Relaxed structures from a DFT study of the aqueous cleavage of the Zr-N bond of ZrF3-NHZr(OH)3 (a cluster model of the oxidised surface of a nitride of Zr) by HF; 3 further explicit waters

They can include metastable forms and fragments. Learned potentials proposed many of the starting structures.

The reactants' complex (4 F, 11 H, 1 N, 6 O and 2 Zr atoms, singlet), relaxed in B3LYP-D4 in a continuum of water:
24
pbc="F F F"
O 1.638 2.963 -0.983
Zr 0.624 1.53 -0.088
O -0.934 1.67 1.157
O 1.922 0.998 1.406
N 0.94 -0.552 -0.809
Zr -0.145 -2.286 0.23
F 1.396 -3.431 -0.248
F -0.783 -3.416 1.727
F -1.226 -2.917 -1.286
F -2.807 0.081 -1.538
O -1.824 -0.867 0.508
O 0.921 -1.317 1.941
O -0.874 1.576 -1.749
H 1.419 3.896 -1.119
H -1.623 2.35 1.145
H 2.885 0.978 1.302
H 1.943 -0.764 -0.778
H -0.572 1.616 -2.669
H -2.292 -0.531 -0.356
H -1.617 -0.031 0.992
H 1.387 -0.418 1.863
H 0.657 -1.457 2.863
H -1.707 0.955 -1.712
H 0.673 -0.625 -1.798

The products' complex (4 F, 11 H, 1 N, 6 O and 2 Zr atoms, singlet), relaxed in B3LYP-D4 in a continuum of water:
24
pbc="F F F"
O -0.808 1.14 0.979
Zr 1.183 1.066 -0.192
O 2.645 1.232 -1.516
O 1.693 2.57 1.029
N -0.053 2.646 -1.503
Zr -1.209 -2.951 1.254
F -2.918 -3.789 1.762
F -2.122 -1.121 1.269
F 0.126 -2.188 2.517
F -0.273 -4.709 1.315
O 1.726 -0.571 0.799
O -0.137 -0.269 -1.458
O -0.825 -2.67 -0.701
H -1.325 0.302 1.096
H 2.941 1.772 -2.259
H 1.27 2.841 1.856
H -0.978 2.849 -1.114
H 0.449 3.538 -1.539
H -0.868 0.055 -2.006
H -0.201 2.362 -2.476
H -0.79 1.58 1.842
H -0.387 -1.203 -1.168
H 1.274 -1.121 1.462
H -0.414 -3.359 -1.245

An intermediate (4 F, 11 H, 1 N, 6 O and 2 Zr atoms, singlet), relaxed in B3LYP-D4 in a continuum of water:
24
pbc="F F F"
O -0.299 2.046 2.556
Zr -0.015 1.267 0.735
O -0.6 -0.731 1.727
O 1.926 0.614 0.862
N -0.7 -0.033 -0.987
Zr 0.347 -1.925 -1.74
F 1.279 -3.645 -2.163
F -0.476 -2.688 -0.034
F 1.273 -0.714 -3.016
F -1.19 -2.363 -2.907
O -2.326 1.706 0.653
O 2.16 -1.574 -0.437
O 0.381 2.855 -0.38
H -1.019 1.947 3.193
H -0.271 -0.928 2.618
H 2.662 1.214 0.67
H -1.662 -0.334 -0.795
H 2.135 -0.711 0.112
H -2.8 1.775 -0.191
H -2.655 2.432 1.208
H -0.554 -1.565 1.2
H 2.432 -2.286 0.162
H 0.748 3.044 -1.254
H -0.776 0.596 -1.794
